Relaxed structures from a DFT study of an O vacancy holding one H in amorphous In-Ga-Zn oxide (In:Ga:Zn = 4:2:3)

They can include metastable forms and reference structures, such as a clean host or a free molecule. Learned potentials proposed many of the starting structures, and made any amorphous part.

A periodic cell (Ga16HIn32O95Zn24, charge +1), relaxed in r2SCAN:
168
Lattice="12.9054 0 0 0 12.9054 0 0 0 12.9054" pbc="T T T"
O 11.162 4.069 0.069
Ga 11.384 5.896 0.063
O 11.08 8.919 0.077
O 11.732 11.937 0.113
O 9.417 1.688 0.166
O 0.224 6.577 0.425
O 8.271 10.267 0.409
O 2.489 4.313 0.572
In 0.258 8.724 0.729
O 6.638 1.047 0.804
In 8.95 8.209 0.754
In 6.239 10.767 0.763
In 11.266 0.951 0.851
O 5.195 6.247 0.871
O 0.526 1.307 1.048
Zn 6.266 2.923 0.994
H 7.383 7.295 0.992
O 10.075 6.483 1.197
Ga 3.084 0.089 1.345
O 3.455 1.904 1.296
O 2.295 8.966 1.306
In 10.664 10.625 1.367
Zn 8.305 0.523 1.538
Zn 1.586 2.907 1.506
O 4.574 11.929 1.467
O 7.935 3.986 1.57
Zn 3.817 5.121 1.775
O 9.879 12.436 2.041
O 12.591 10.141 2.168
In 6.642 5.767 2.329
O 5.321 3.947 2.396
Zn 0.842 6.127 2.635
O 9.573 9.181 2.596
O 6.929 11.4 2.681
O 12.105 5.285 2.8
O 2.724 6.217 2.894
O 11.479 1.678 2.984
Zn 4.303 2.273 3.04
Ga 8.511 3.233 3.127
Zn 2.494 8.351 3.064
O 2.378 12.824 3.051
Ga 5.311 12.137 3.186
In 0.554 0.871 3.321
In 10.261 6.198 3.27
O 8.544 1.408 3.384
O 1.156 2.998 3.401
O 8.202 6.386 3.496
O 0.575 7.871 3.609
O 5.506 0.929 3.808
In 8.105 10.016 3.772
In 11.98 3.539 3.862
Ga 12.882 10.371 3.924
In 10.24 0.156 4.012
O 9.895 4.092 3.983
O 6.426 8.79 3.985
O 12.227 12.132 4.106
O 4.184 11.152 4.218
O 5.508 5.923 4.349
O 7.263 3.418 4.576
Zn 7.084 1.386 4.732
O 3.905 3.245 4.658
Zn 3.548 6.373 4.708
O 3.277 8.326 4.834
Ga 2.742 12.255 4.848
Ga 5.51 4.131 4.875
O 9.094 11.463 4.972
In 7.175 7.182 5.135
Ga 12.498 7.727 5.149
O 11.8 9.45 5.101
O 11.04 6.604 5.238
O 1.404 10.829 5.184
O 1.341 0.856 5.345
In 4.983 9.53 5.266
In 1.981 3.426 5.466
Zn 8.872 4.085 5.714
O 12.819 3.7 5.756
O 10.896 0.702 5.924
O 8.599 8.65 5.922
O 2.545 5.443 6.058
In 12.694 12.47 6.239
In 10.172 10.071 6.304
O 6.41 10.857 6.332
O 8.248 5.747 6.388
O 3.623 12.836 6.355
In 2.169 9.312 6.517
Zn 7.887 12.08 6.546
O 7.959 1.149 6.601
O 5.801 4.049 6.705
O 0.716 7.761 6.679
O 9.995 3.213 6.978
In 9.853 6.862 7.022
O 6.189 7.634 6.996
O 4.016 9.877 7.097
Ga 9.833 1.415 7.202
Zn 2.381 1.035 7.324
Zn 4.789 11.668 7.282
Ga 1.735 6.318 7.455
O 11.598 11.117 7.485
Zn 6.988 2.586 7.56
O 2.532 3.009 7.608
In 11.893 3.894 7.569
In 7.263 9.371 7.623
O 10.656 8.52 7.726
O 8.776 10.89 7.831
In 6.667 5.716 7.904
O 0.761 0.041 7.978
Zn 4.312 3.646 7.95
O 0.591 5.196 8.383
O 10.843 5.554 8.51
In 12.322 9.32 8.522
O 1.406 9.931 8.497
O 2.825 7.16 8.685
O 10.376 0.73 8.824
O 5.485 2.212 8.777
O 7.792 3.963 8.751
Zn 10.229 11.549 9.03
O 5.483 12.055 9.027
O 12.57 2.671 9.124
O 8.142 6.783 9.098
O 2.972 0.647 9.205
O 5.215 4.94 9.206
Zn 12.373 0.748 9.302
In 1.978 11.771 9.412
Ga 4.734 0.719 9.553
In 1.565 3.361 9.554
Ga 12.277 6.034 9.728
O 0.063 7.714 9.827
O 6.841 9.502 9.753
In 9.252 5.09 9.947
Zn 3.955 6.145 9.99
In 2.034 8.56 10.13
O 11.205 10.034 10.162
In 6.514 3.4 10.353
Ga 7.308 7.789 10.411
Zn 5.225 10.637 10.352
O 10.133 3.286 10.54
O 3.285 10.378 10.507
O 0.405 12.434 10.629
O 2.94 4.469 10.673
O 7.49 1.578 10.814
O 9.462 12.079 10.77
In 9.568 1.242 10.876
O 0.108 4.71 10.942
O 10.872 6.372 11.14
O 5.809 7.019 11.099
Zn 10.756 8.371 11.085
In 8.255 10.558 11.223
Ga 11.8 3.313 11.346
O 4.735 1.145 11.368
O 1.713 2.156 11.415
O 8.729 8.425 11.416
O 2.977 7.198 11.531
Zn 12.296 10.942 11.5
O 7.955 4.727 11.623
O 11.898 1.501 11.668
O 6.443 11.674 11.728
O 0.97 9.63 11.819
Ga 6.406 0.616 11.943
Ga 0.828 0.665 12.105
In 3.557 2.825 12.117
In 1.696 5.62 12.077
O 5.491 3.687 12.224
Zn 6.296 5.53 12.265
Zn 4.595 7.712 12.612
O 4.844 9.576 12.709
In 2.844 10.34 12.685
O 2.201 12.343 12.803
Zn 9.184 3.688 12.865

A periodic cell (Ga16HIn32O95Zn24, charge +1), relaxed in HSE06:
168
Lattice="12.9054 0 0 0 12.9054 0 0 0 12.9054" pbc="T T T"
O 11.147 4.099 0.063
Ga 11.38 5.92 0.052
O 11.081 8.948 0.067
O 11.725 11.946 0.116
O 9.448 1.679 0.159
O 0.223 6.583 0.415
O 8.171 10.229 0.398
O 2.485 4.323 0.567
In 8.951 8.223 0.748
In 0.253 8.722 0.712
In 6.181 10.784 0.75
O 6.655 1.065 0.787
In 11.287 0.948 0.853
O 5.228 6.269 0.898
H 7.435 7.228 0.945
Zn 6.267 2.938 0.981
O 0.534 1.31 1.052
O 10.123 6.536 1.223
Ga 3.06 0.105 1.345
O 3.45 1.916 1.3
O 2.267 8.98 1.299
In 10.702 10.633 1.378
Zn 8.322 0.542 1.527
Zn 1.6 2.908 1.529
O 4.561 11.97 1.466
O 7.946 3.98 1.585
Zn 3.825 5.143 1.762
O 9.881 12.425 2.045
O 12.596 10.12 2.168
O 5.326 3.955 2.389
In 6.651 5.752 2.356
Zn 0.832 6.136 2.643
O 9.559 9.232 2.558
O 6.89 11.42 2.656
O 12.114 5.253 2.819
O 2.723 6.214 2.898
O 11.495 1.666 2.992
Zn 4.311 2.292 3.051
Ga 8.516 3.225 3.138
Zn 2.481 8.344 3.054
O 2.372 12.831 3.053
Ga 5.289 12.17 3.177
In 0.555 0.863 3.338
In 10.271 6.16 3.273
O 8.557 1.403 3.388
O 1.166 2.981 3.429
O 8.213 6.388 3.501
O 0.57 7.864 3.621
In 8.097 10.078 3.693
O 5.507 0.944 3.818
In 11.995 3.519 3.877
Ga 12.872 10.36 3.923
In 10.244 0.138 4.008
O 9.907 4.072 3.985
O 6.487 8.819 4.035
O 12.22 12.119 4.102
O 4.188 11.167 4.213
O 5.536 5.923 4.361
O 7.269 3.415 4.58
Zn 7.095 1.39 4.734
O 3.908 3.28 4.664
Zn 3.564 6.39 4.703
O 3.308 8.34 4.808
Ga 2.72 12.239 4.848
Ga 5.524 4.139 4.897
O 9.091 11.43 4.965
O 11.777 9.439 5.077
O 11.036 6.6 5.23
In 7.205 7.186 5.153
Ga 12.488 7.728 5.157
In 4.991 9.554 5.245
O 1.405 10.793 5.158
O 1.312 0.793 5.348
In 1.995 3.484 5.477
Zn 8.892 4.081 5.72
O 12.832 3.697 5.764
O 10.874 0.675 5.919
O 8.622 8.577 6.036
O 2.56 5.467 6.069
In 12.669 12.457 6.239
In 10.168 10.033 6.308
O 3.603 12.822 6.35
O 8.26 5.731 6.402
O 6.408 10.843 6.356
In 2.179 9.307 6.493
O 7.962 1.13 6.613
O 0.748 7.762 6.649
Zn 7.901 12.05 6.552
O 5.816 4.035 6.717
O 10.02 3.193 6.974
In 9.855 6.861 7.024
O 6.201 7.602 7.008
O 4.016 9.863 7.067
Ga 9.835 1.403 7.204
Zn 2.355 1.026 7.313
Zn 4.775 11.659 7.277
Ga 1.733 6.332 7.462
O 11.587 11.102 7.463
Zn 6.982 2.563 7.583
O 2.533 3.01 7.603
In 11.9 3.899 7.569
In 7.251 9.349 7.626
O 10.753 8.479 7.684
O 8.781 10.851 7.826
In 6.681 5.702 7.911
O 0.741 0.021 7.974
Zn 4.321 3.641 7.957
O 0.585 5.208 8.377
O 10.838 5.541 8.516
In 12.336 9.346 8.531
O 1.415 9.929 8.485
O 2.821 7.163 8.693
O 10.373 0.72 8.829
O 5.479 2.212 8.797
O 7.791 3.948 8.762
Zn 10.207 11.537 9.031
O 5.455 12.067 9.024
O 12.588 2.675 9.1
O 8.141 6.759 9.124
O 2.957 0.626 9.191
O 5.226 4.944 9.21
Zn 12.377 0.758 9.299
In 1.959 11.767 9.407
Ga 4.707 0.724 9.557
In 1.56 3.37 9.55
Ga 12.271 6.045 9.724
O 6.832 9.497 9.749
O 0.07 7.718 9.814
In 9.252 5.068 9.944
Zn 3.95 6.14 9.985
In 2.032 8.557 10.126
O 11.215 10.054 10.149
Zn 5.204 10.644 10.331
In 6.511 3.404 10.359
Ga 7.316 7.792 10.414
O 10.138 3.271 10.54
O 3.262 10.375 10.503
O 0.411 12.447 10.633
O 2.924 4.471 10.667
O 7.489 1.59 10.825
O 9.414 12.077 10.765
In 9.556 1.235 10.875
O 0.099 4.715 10.94
O 10.875 6.388 11.136
O 5.824 7.03 11.117
Zn 10.746 8.393 11.079
In 8.212 10.566 11.239
O 4.728 1.171 11.364
O 1.736 2.162 11.403
Ga 11.79 3.326 11.363
O 8.733 8.452 11.403
O 2.964 7.191 11.53
Zn 12.302 10.955 11.501
O 7.961 4.712 11.617
O 11.922 1.522 11.682
O 6.407 11.687 11.723
O 0.961 9.627 11.812
Ga 6.391 0.626 11.937
Ga 0.84 0.687 12.098
In 3.556 2.844 12.119
In 1.689 5.617 12.07
O 5.484 3.706 12.214
Zn 6.321 5.547 12.279
Zn 4.594 7.712 12.607
O 4.79 9.583 12.737
In 2.811 10.343 12.677
O 2.193 12.344 12.806
Zn 9.183 3.68 12.867

A periodic cell (Ga16HIn32O95Zn24, net moment 1 μB), relaxed in r2SCAN:
168
Lattice="12.9054 0 0 0 12.9054 0 0 0 12.9054" pbc="T T T"
O 9.476 1.476 0.057
O 11.251 3.987 0.059
Ga 11.367 5.824 0.084
O 11.072 8.815 0.111
O 11.732 11.864 0.06
O 8.52 10.416 0.361
Zn 7.923 5.57 0.498
O 0.191 6.545 0.456
O 2.533 4.306 0.63
In 8.952 8.308 0.72
In 11.328 0.874 0.814
In 0.25 8.709 0.756
In 6.318 10.611 0.76
O 6.652 1.096 0.89
O 0.556 1.254 1.057
Zn 6.248 3.029 1.08
O 9.826 6.355 1.073
O 4.781 6.692 1.21
O 3.437 1.833 1.333
H 6.917 8.616 1.269
O 2.268 9.001 1.331
In 10.629 10.625 1.33
Ga 3.126 0.009 1.354
O 8.102 3.799 1.425
Zn 8.335 0.52 1.528
Zn 1.614 2.873 1.497
O 4.629 11.854 1.453
Zn 3.879 5.102 1.88
O 9.926 12.447 2.049
O 12.54 10.143 2.167
In 6.333 6.997 2.436
O 5.28 3.874 2.574
Zn 0.774 6.086 2.609
O 9.57 9.087 2.609
O 11.963 5.348 2.716
O 6.954 11.27 2.696
O 11.49 1.7 2.964
O 2.622 6.112 2.995
Zn 2.494 8.229 3.027
Zn 4.28 2.198 3.089
Ga 8.493 3.268 3.103
O 2.379 12.786 3.062
Ga 5.359 12.078 3.163
In 0.572 0.896 3.324
In 10.149 6.26 3.269
O 8.564 1.429 3.386
O 1.112 3.041 3.375
O 8.105 6.48 3.466
O 0.532 7.86 3.56
In 11.94 3.586 3.812
In 8.112 9.924 3.829
O 5.507 0.847 3.85
O 6.338 8.646 3.933
Ga 12.879 10.39 3.91
In 10.252 0.189 4.001
O 9.858 4.151 3.981
O 12.244 12.153 4.116
O 4.201 11.104 4.19
O 5.448 6.02 4.422
O 7.285 3.424 4.551
Zn 7.084 1.408 4.714
O 3.9 3.178 4.735
Ga 5.511 4.157 4.691
Zn 3.496 6.344 4.773
O 3.233 8.307 4.832
Ga 2.767 12.204 4.83
O 9.093 11.492 4.932
Ga 12.485 7.724 5.111
O 11.8 9.454 5.086
O 11.015 6.617 5.229
O 1.398 10.821 5.177
O 1.353 0.903 5.346
In 7.198 7.122 5.257
In 4.945 9.493 5.265
In 1.957 3.396 5.452
O 12.782 3.711 5.725
Zn 8.838 4.036 5.715
O 8.508 8.79 5.74
O 10.904 0.719 5.918
O 2.495 5.404 6.088
In 10.155 10.084 6.25
In 12.704 12.491 6.235
O 6.373 10.84 6.309
O 8.31 5.73 6.434
O 3.581 12.731 6.385
In 2.136 9.288 6.513
Zn 7.857 12.088 6.466
O 7.95 1.159 6.616
O 5.852 4.054 6.623
O 0.67 7.734 6.667
O 9.992 3.225 6.999
In 9.954 6.75 7.091
O 6.26 7.638 7.079
O 4 9.816 7.101
Ga 9.815 1.42 7.178
Zn 2.404 1.026 7.32
Zn 4.764 11.604 7.355
Ga 1.715 6.301 7.472
O 11.59 11.098 7.462
Zn 6.962 2.583 7.64
O 2.537 2.986 7.606
In 11.933 3.827 7.58
In 7.262 9.417 7.646
O 10.553 8.529 7.684
O 8.768 10.919 7.767
Zn 4.351 3.609 7.853
In 6.688 5.669 7.944
O 0.75 0.055 7.978
O 0.599 5.155 8.396
O 10.884 5.489 8.549
In 12.269 9.275 8.489
O 1.35 9.912 8.46
O 2.818 7.15 8.668
O 10.407 0.754 8.788
O 5.471 2.209 8.832
O 7.777 3.945 8.855
Zn 10.252 11.552 8.946
O 8.186 6.738 9.135
O 5.453 11.984 9.1
O 2.997 0.622 9.193
O 12.616 2.672 9.189
O 5.182 4.9 9.151
Zn 12.397 0.738 9.356
In 1.998 11.745 9.363
Ga 4.758 0.698 9.604
In 1.651 3.35 9.568
Ga 12.322 5.983 9.764
O 0.033 7.689 9.773
O 6.907 9.504 9.767
In 9.286 5.05 9.984
Zn 4.022 6.168 10.013
In 2.008 8.533 10.101
O 11.17 9.966 10.158
Ga 7.257 7.73 10.413
In 6.454 3.571 10.514
O 3.231 10.346 10.458
Zn 5.222 10.588 10.498
O 10.183 3.223 10.569
O 9.467 12.059 10.637
O 0.451 12.381 10.62
O 2.978 4.472 10.707
In 9.489 1.2 10.771
O 7.442 1.654 10.88
O 5.701 7.023 10.936
O 0.162 4.699 10.973
Zn 10.749 8.318 11.106
O 10.892 6.328 11.159
In 8.283 10.559 11.177
Ga 11.9 3.243 11.302
O 4.71 1.045 11.431
O 1.77 2.132 11.429
O 2.919 7.219 11.527
O 8.661 8.364 11.478
Zn 12.322 10.892 11.451
O 12.003 1.445 11.654
O 8.105 4.694 11.704
O 0.938 9.572 11.819
O 6.532 11.689 11.806
Ga 6.404 0.645 12.038
Ga 0.899 0.622 12.095
In 1.75 5.603 12.128
In 3.6 2.801 12.166
O 5.461 3.666 12.336
Zn 4.686 7.636 12.469
O 4.879 9.599 12.485
In 2.842 10.267 12.641
Zn 9.341 3.401 12.728
O 2.218 12.276 12.819

A periodic cell (Ga16HIn32O95Zn24, net moment 1 μB), relaxed in HSE06:
168
Lattice="12.9054 0 0 0 12.9054 0 0 0 12.9054" pbc="T T T"
O 9.516 1.474 0.037
O 11.245 4.019 0.041
O 11.699 11.855 0.05
Ga 11.359 5.851 0.06
O 11.054 8.829 0.109
O 8.472 10.424 0.358
Zn 7.947 5.567 0.494
O 0.18 6.556 0.455
O 2.525 4.311 0.626
In 8.939 8.328 0.732
In 0.231 8.721 0.747
In 11.354 0.859 0.804
In 6.291 10.637 0.767
O 6.675 1.111 0.872
O 0.563 1.25 1.057
Zn 6.256 3.044 1.073
O 9.84 6.38 1.081
O 4.82 6.693 1.227
O 3.438 1.84 1.333
H 6.926 8.61 1.299
O 2.238 9.014 1.32
In 10.614 10.633 1.331
Ga 3.118 0.018 1.357
O 8.119 3.796 1.437
Zn 8.365 0.555 1.508
Zn 1.632 2.867 1.52
O 4.634 11.893 1.465
Zn 3.886 5.115 1.878
O 9.942 12.462 2.044
O 12.518 10.137 2.162
In 6.348 7.02 2.462
O 5.282 3.87 2.577
Zn 0.764 6.101 2.591
O 9.55 9.145 2.589
O 11.973 5.316 2.747
O 6.915 11.238 2.713
O 11.51 1.694 2.975
O 2.619 6.113 2.995
Zn 2.479 8.226 3.012
Zn 4.293 2.202 3.101
Ga 8.501 3.263 3.111
O 2.373 12.795 3.06
Ga 5.348 12.091 3.175
In 0.572 0.886 3.335
In 10.155 6.209 3.269
O 8.578 1.429 3.388
O 1.127 3.019 3.403
O 8.127 6.51 3.477
O 0.522 7.858 3.549
In 11.96 3.565 3.83
In 8.104 9.928 3.83
O 5.519 0.852 3.863
Ga 12.858 10.385 3.902
In 10.257 0.18 3.997
O 9.871 4.131 3.986
O 6.339 8.642 3.96
O 12.236 12.145 4.116
O 4.185 11.123 4.192
O 5.47 6.02 4.437
O 7.296 3.426 4.554
Zn 7.101 1.414 4.715
O 3.904 3.201 4.744
Ga 5.524 4.163 4.7
Zn 3.506 6.363 4.765
O 3.239 8.32 4.811
Ga 2.734 12.206 4.837
O 9.095 11.487 4.928
Ga 12.488 7.725 5.102
O 11.786 9.443 5.072
O 11.027 6.609 5.217
In 4.933 9.517 5.239
O 1.388 10.794 5.156
O 1.337 0.834 5.346
In 7.215 7.128 5.273
In 1.978 3.447 5.463
O 12.804 3.698 5.737
Zn 8.853 4.04 5.722
O 8.501 8.805 5.726
O 10.896 0.703 5.914
O 2.51 5.427 6.097
In 10.15 10.064 6.241
In 12.684 12.477 6.236
O 6.366 10.831 6.319
O 8.336 5.737 6.445
O 3.565 12.717 6.386
In 2.134 9.293 6.492
Zn 7.869 12.065 6.465
O 7.96 1.147 6.625
O 5.874 4.048 6.631
O 0.694 7.733 6.639
O 10.02 3.211 6.99
In 9.995 6.728 7.077
O 6.307 7.614 7.107
O 3.996 9.794 7.075
Ga 9.824 1.412 7.179
Zn 2.384 1.014 7.319
O 11.578 11.08 7.442
Zn 4.748 11.589 7.353
Ga 1.717 6.314 7.479
O 2.544 2.986 7.608
In 11.946 3.823 7.582
In 7.247 9.414 7.646
Zn 6.959 2.562 7.654
O 10.578 8.506 7.657
O 8.766 10.884 7.757
Zn 4.37 3.605 7.861
O 0.729 0.037 7.976
In 6.713 5.653 7.957
O 0.596 5.163 8.386
O 1.346 9.906 8.446
O 10.886 5.475 8.549
In 12.266 9.283 8.486
O 2.817 7.144 8.684
O 10.407 0.745 8.792
O 5.466 2.196 8.838
O 7.787 3.927 8.861
Zn 10.232 11.533 8.943
O 5.43 11.98 9.102
O 2.987 0.584 9.181
O 12.637 2.681 9.177
O 5.208 4.896 9.162
O 8.177 6.707 9.18
Zn 12.405 0.751 9.36
In 1.974 11.731 9.359
Ga 4.737 0.69 9.604
In 1.654 3.368 9.564
O 0.043 7.689 9.736
Ga 12.32 5.991 9.757
O 6.903 9.5 9.765
In 9.29 5.031 9.986
Zn 4.036 6.17 10.02
In 2.002 8.524 10.098
O 11.174 9.974 10.142
Ga 7.249 7.731 10.422
In 6.462 3.561 10.511
O 3.205 10.334 10.459
Zn 5.199 10.589 10.497
O 10.193 3.208 10.559
O 9.414 12.058 10.616
O 0.46 12.389 10.627
O 2.968 4.481 10.705
In 9.477 1.193 10.762
O 7.444 1.653 10.883
O 5.686 7.049 10.947
O 0.158 4.712 10.97
O 10.894 6.347 11.143
Zn 10.709 8.341 11.109
In 8.24 10.571 11.189
Ga 11.898 3.253 11.308
O 4.706 1.063 11.421
O 1.801 2.137 11.41
Zn 12.324 10.898 11.448
O 2.896 7.221 11.539
O 8.641 8.382 11.491
O 12.041 1.464 11.661
O 8.12 4.677 11.704
O 0.923 9.566 11.814
O 6.5 11.696 11.809
Ga 6.39 0.653 12.033
Ga 0.925 0.642 12.086
In 1.745 5.603 12.127
In 3.602 2.817 12.168
O 5.464 3.658 12.32
Zn 4.672 7.647 12.488
O 4.851 9.616 12.519
In 2.814 10.266 12.633
Zn 9.352 3.396 12.73
O 2.223 12.277 12.822

A periodic cell (Ga16HIn32O95Zn24, charge -1), relaxed in r2SCAN:
168
Lattice="12.9054 0 0 0 12.9054 0 0 0 12.9054" pbc="T T T"
O 11.103 8.886 0.05
O 9.447 1.584 0.103
O 11.213 4.003 0.053
Ga 11.43 5.831 0.06
O 11.731 11.898 0.083
O 0.266 6.53 0.442
O 8.391 10.301 0.393
O 2.596 4.314 0.651
In 9.002 8.175 0.69
In 0.254 8.689 0.747
In 11.285 0.912 0.839
In 6.24 10.555 0.803
O 6.628 1.092 0.889
O 5.227 6.362 0.915
O 0.538 1.279 1.061
Zn 6.293 3.009 1.14
O 10.148 6.455 1.187
O 3.433 1.827 1.329
O 2.321 8.949 1.258
In 10.621 10.614 1.328
Ga 3.123 0.004 1.357
Zn 1.633 2.887 1.518
O 8.041 3.831 1.487
O 4.627 11.877 1.463
Zn 8.299 0.511 1.566
H 5.671 9.065 1.696
Zn 4.018 5.138 1.911
O 9.911 12.448 2.037
In 6.769 7.329 2.054
O 12.589 10.145 2.139
O 5.258 3.795 2.612
Zn 0.87 6.076 2.624
O 9.639 9.178 2.618
O 7.018 11.386 2.73
O 12.108 5.292 2.848
O 2.748 6.207 2.896
O 11.502 1.665 2.985
Zn 2.526 8.305 3.01
Zn 4.242 2.16 3.121
Ga 8.478 3.277 3.117
O 2.388 12.763 3.059
Ga 5.376 12.071 3.177
In 0.574 0.851 3.314
In 10.199 6.178 3.263
O 8.567 1.416 3.407
O 1.151 2.983 3.401
O 8.142 6.38 3.466
O 0.582 7.862 3.56
In 8.155 9.958 3.809
O 5.477 0.834 3.893
In 11.967 3.526 3.864
Ga 12.871 10.353 3.897
In 10.241 0.163 4.007
O 9.892 4.088 4
O 6.446 8.656 3.963
O 12.233 12.118 4.105
O 4.219 11.094 4.209
O 5.399 5.946 4.545
O 7.286 3.386 4.594
Zn 7.087 1.374 4.706
Ga 5.504 4.115 4.709
O 3.892 3.122 4.784
Zn 3.517 6.356 4.761
O 3.256 8.32 4.804
Ga 2.767 12.182 4.843
O 9.111 11.47 4.98
Ga 12.499 7.693 5.091
O 11.807 9.42 5.085
O 11.045 6.579 5.237
In 7.164 7.034 5.17
In 4.997 9.463 5.249
O 1.401 10.791 5.153
O 1.37 0.823 5.342
In 1.961 3.391 5.465
Zn 8.867 4.008 5.723
O 12.796 3.606 5.776
O 8.559 8.687 5.816
O 10.911 0.703 5.92
O 2.414 5.426 6.018
In 12.696 12.458 6.224
In 10.161 10.043 6.269
O 6.393 10.805 6.34
O 8.299 5.687 6.422
O 3.551 12.66 6.439
In 2.161 9.275 6.476
Zn 7.87 12.046 6.515
O 7.964 1.109 6.621
O 5.832 3.988 6.65
O 0.676 7.735 6.657
O 9.997 3.18 7.015
In 9.907 6.782 7.04
O 6.246 7.585 7.035
O 4.032 9.749 7.088
Ga 9.825 1.377 7.2
Zn 2.392 1.02 7.306
Ga 1.679 6.286 7.45
O 11.591 11.087 7.443
Zn 4.773 11.534 7.368
Zn 6.964 2.549 7.558
O 2.534 2.985 7.618
In 11.908 3.826 7.603
In 7.291 9.329 7.623
O 10.573 8.505 7.728
O 8.772 10.87 7.81
Zn 4.347 3.578 7.868
In 6.676 5.638 7.904
O 0.727 0.065 7.973
O 0.589 5.142 8.4
In 12.302 9.269 8.45
O 1.366 9.911 8.405
O 10.863 5.501 8.53
O 2.807 7.114 8.65
O 10.389 0.705 8.819
O 5.48 2.16 8.805
O 7.779 3.899 8.784
Zn 10.24 11.507 9.001
O 8.165 6.716 9.097
O 5.4 11.969 9.125
O 2.949 0.675 9.221
O 12.602 2.65 9.191
O 5.194 4.888 9.179
In 1.952 11.768 9.33
Zn 12.358 0.722 9.355
Ga 4.715 0.682 9.608
In 1.634 3.276 9.589
O 6.849 9.455 9.746
Ga 12.304 5.979 9.755
O 0.05 7.68 9.762
In 9.255 5.032 9.957
Zn 3.938 6.081 9.964
In 2.008 8.534 10.069
O 11.242 10.007 10.116
In 6.49 3.387 10.406
Ga 7.337 7.743 10.402
O 3.159 10.373 10.39
O 10.164 3.232 10.525
Zn 5.185 10.546 10.477
O 0.434 12.399 10.63
O 2.974 4.418 10.711
O 9.464 12.043 10.713
In 9.528 1.201 10.858
O 7.453 1.546 10.857
O 0.156 4.683 10.976
O 10.91 6.334 11.146
O 5.891 6.919 11.133
Zn 10.79 8.346 11.056
In 8.236 10.556 11.222
Ga 11.843 3.26 11.317
O 4.737 1.123 11.419
O 8.773 8.425 11.359
O 1.758 2.133 11.473
O 2.972 7.163 11.464
Zn 12.308 10.903 11.48
O 7.984 4.675 11.628
O 11.955 1.455 11.658
O 0.933 9.554 11.803
O 6.479 11.663 11.836
Ga 0.857 0.632 12.116
Ga 6.401 0.599 12.053
In 1.761 5.568 12.128
In 3.604 2.806 12.203
O 5.515 3.702 12.308
O 4.801 9.609 12.293
Zn 6.424 5.513 12.459
Zn 4.608 7.711 12.495
In 2.803 10.298 12.587
O 2.204 12.292 12.818
Zn 9.228 3.6 12.869
